Relaxed structures: Fm-3m Al(100) on Pm-3m YZn(100)

8 cells of Al(100) on 5 of YZn(100), with [010] along [012]; the film is strained by −0.1% and −0.1% in the plane and +0.3% along its normal. The learned potential PET-MAD placed the film on the substrate, for up to three pairs of terminations. DFT then relaxed up to 6 Å on each side of the interface, with the rest of the substrate held and the rest of the film rigid, and the same atoms of each slab alone.

The interface (Al48Y20Zn20), relaxed in r2SCAN+rVV10:
88
Lattice="3.5529 7.1059 0 -7.1059 3.5529 0 0 0 38.4" pbc="T T F"
Zn -1.776 1.773 6.77
Zn -5.329 5.325 6.77
Zn -1.776 5.325 6.77
Zn 1.777 5.326 6.77
Zn -1.776 8.879 6.77
Y -3.555 3.548 8.373
Y -0.002 3.548 8.373
Y -3.555 7.101 8.373
Y -0.002 7.101 8.373
Y 3.551 7.101 8.373
Zn -1.774 1.778 10.165
Zn -5.327 5.331 10.165
Zn -1.774 5.331 10.165
Zn 1.779 5.331 10.165
Zn -1.774 8.884 10.165
Y 0 0 11.928
Y -3.553 3.553 11.928
Y 0 3.553 11.928
Y -3.553 7.106 11.928
Y 0 7.106 11.928
Zn -1.776 1.776 13.705
Zn -5.329 5.329 13.705
Zn -1.776 5.329 13.705
Zn 1.776 5.329 13.705
Zn -1.776 8.882 13.705
Y 0 7.106 15.318
Y -3.542 3.539 15.471
Y -0.009 3.568 15.47
Y -3.54 7.115 15.47
Y 3.54 7.096 15.47
Zn -5.331 5.329 17.133
Zn -1.875 1.656 17.194
Zn 1.658 5.432 17.197
Zn -1.675 5.45 17.198
Zn -1.66 8.78 17.194
Y -0.162 3.184 19.005
Y -6.736 3.39 19.006
Y -3.393 3.921 19.004
Y 0.002 7.11 19.013
Y -3.922 7.264 19.005
Al -5.33 5.326 21.262
Al -0.986 0.945 21.474
Al -4.503 2.563 21.472
Al 0.949 4.534 21.475
Al -2.568 6.152 21.473
Al -1.778 3.548 21.618
Al -3.554 8.878 21.618
Al -0.001 7.101 21.887
Al 0.038 2.667 23.488
Al -6.226 3.588 23.488
Al -3.594 4.429 23.488
Al -4.435 7.062 23.488
Al -2.649 1.817 23.601
Al -0.907 5.28 23.601
Al 1.821 6.196 23.602
Al -1.822 8.007 23.601
Al -0.879 0.9 25.541
Al -4.458 2.67 25.541
Al 0.904 4.427 25.541
Al -5.331 5.325 25.528
Al -2.676 6.197 25.541
Al -1.778 3.549 25.558
Al -0.001 7.101 25.569
Al -3.554 8.878 25.558
Al -2.666 1.772 27.623
Al -0.001 2.66 27.623
Al -6.219 3.549 27.623
Al -3.554 4.437 27.623
Al -0.889 5.325 27.623
Al 1.775 6.213 27.623
Al -4.442 7.101 27.623
Al -1.777 7.99 27.623
Al -0.892 0.883 29.639
Al -4.445 2.659 29.639
Al -1.781 3.547 29.639
Al 0.884 4.436 29.639
Al -5.334 5.324 29.639
Al -2.669 6.212 29.639
Al -0.004 7.1 29.639
Al -3.557 8.877 29.639
Al -2.668 1.77 31.67
Al -0.004 2.658 31.67
Al -6.221 3.547 31.67
Al -3.557 4.435 31.67
Al -0.892 5.323 31.67
Al 1.773 6.211 31.67
Al -4.445 7.1 31.67
Al -1.78 7.988 31.67

The strained slab of Fm-3m Al(100) alone (Al48), relaxed in r2SCAN+rVV10:
48
Lattice="3.5529 7.1059 0 -7.1059 3.5529 0 0 0 24" pbc="T T F"
Al -0.887 0.885 6.914
Al -4.44 2.662 6.914
Al -1.776 3.55 6.914
Al 0.889 4.438 6.914
Al -5.329 5.326 6.914
Al -2.664 6.215 6.914
Al 0.001 7.103 6.914
Al -3.552 8.879 6.914
Al -2.664 1.774 8.924
Al 0.001 2.662 8.924
Al -6.217 3.55 8.924
Al -3.552 4.438 8.924
Al -0.887 5.327 8.924
Al 1.777 6.215 8.924
Al -4.44 7.103 8.924
Al -1.776 7.991 8.924
Al -0.887 0.885 10.934
Al -4.44 2.662 10.934
Al -1.775 3.55 10.934
Al 0.889 4.438 10.934
Al -5.328 5.326 10.934
Al -2.663 6.215 10.934
Al 0.001 7.103 10.934
Al -3.552 8.879 10.934
Al -2.663 1.774 13.011
Al 0.001 2.662 13.011
Al -6.216 3.55 13.011
Al -3.551 4.438 13.011
Al -0.887 5.326 13.011
Al 1.778 6.215 13.011
Al -4.44 7.103 13.011
Al -1.775 7.991 13.011
Al -0.89 0.884 15.027
Al -4.443 2.66 15.027
Al -1.778 3.549 15.027
Al 0.887 4.437 15.027
Al -5.331 5.325 15.027
Al -2.666 6.213 15.027
Al -0.002 7.102 15.027
Al -3.555 8.878 15.027
Al -2.666 1.772 17.058
Al -0.001 2.66 17.058
Al -6.219 3.548 17.058
Al -3.554 4.436 17.058
Al -0.889 5.324 17.058
Al 1.775 6.213 17.058
Al -4.442 7.101 17.058
Al -1.778 7.989 17.058

The interface (Al48Y20Zn20), relaxed in r2SCAN+rVV10:
88
Lattice="3.5529 7.1059 0 -7.1059 3.5529 0 0 0 38.4" pbc="T T F"
Y -3.556 3.548 7.204
Y -0.003 3.548 7.204
Y -3.556 7.101 7.204
Y -0.003 7.101 7.204
Y 3.55 7.101 7.204
Zn -1.778 1.776 8.835
Zn -5.331 5.329 8.835
Zn -1.778 5.329 8.835
Zn 1.775 5.329 8.835
Zn -1.778 8.882 8.835
Y -0.001 0 10.677
Y -3.553 3.553 10.677
Y 0 3.553 10.677
Y -3.553 7.106 10.677
Y 0 7.106 10.677
Zn -1.776 1.776 12.435
Zn -5.329 5.329 12.435
Zn -1.776 5.329 12.435
Zn 1.776 5.329 12.435
Zn -1.776 8.882 12.435
Y 0 0 14.211
Y -3.553 3.553 14.211
Y 0 3.553 14.211
Y -3.553 7.106 14.211
Y 0 7.106 14.211
Zn -1.857 1.802 15.841
Zn 1.758 5.254 15.918
Zn -1.788 5.424 16.046
Zn -5.198 5.454 16.018
Zn -1.75 8.711 16.027
Y -0.071 0.074 17.281
Y -3.514 3.393 17.639
Y 0.091 3.641 17.765
Y -3.528 7.082 18.043
Y -0.046 7.084 18.213
Zn -5.556 5.12 19.107
Zn -2.029 9.473 19.23
Zn -1.482 1.597 19.331
Zn -1.915 4.96 19.267
Zn 2.373 5.734 19.428
Al -3.579 2.135 20.907
Al 1.77 3.738 20.883
Al -3.969 4.87 21.011
Al 0.23 0.545 21.07
Al -0.885 3.346 21.093
Al -1.492 6.126 21.294
Al 1.102 6.786 21.27
Al -2.814 8.46 21.292
Al -1.607 1.495 23.09
Al 1.015 2.298 23.106
Al -5.163 3.232 23.082
Al -3.486 6.732 23.139
Al -2.498 4.115 23.155
Al 0.18 5 23.165
Al 2.788 5.91 23.22
Al -0.725 7.752 23.219
Al 0.133 0.55 25.123
Al -3.378 2.379 25.142
Al -0.708 3.236 25.127
Al -4.319 4.994 25.131
Al -1.638 5.899 25.125
Al 1.923 4.108 25.151
Al 1.015 6.809 25.161
Al -2.521 8.557 25.151
Al -1.634 1.46 27.202
Al 1.031 2.348 27.202
Al -5.187 3.236 27.202
Al -2.522 4.124 27.202
Al 0.143 5.013 27.202
Al 2.807 5.901 27.202
Al -3.41 6.789 27.202
Al -0.746 7.677 27.202
Al 0.139 0.57 29.218
Al -3.413 2.347 29.218
Al -0.749 3.235 29.218
Al 1.916 4.123 29.218
Al -4.302 5.011 29.218
Al -1.637 5.9 29.218
Al 1.028 6.788 29.218
Al -2.525 8.564 29.218
Al -1.637 1.458 31.249
Al 1.028 2.346 31.249
Al -5.189 3.234 31.249
Al -2.525 4.122 31.249
Al 0.14 5.011 31.249
Al 2.805 5.899 31.249
Al -3.413 6.787 31.249
Al -0.748 7.676 31.249
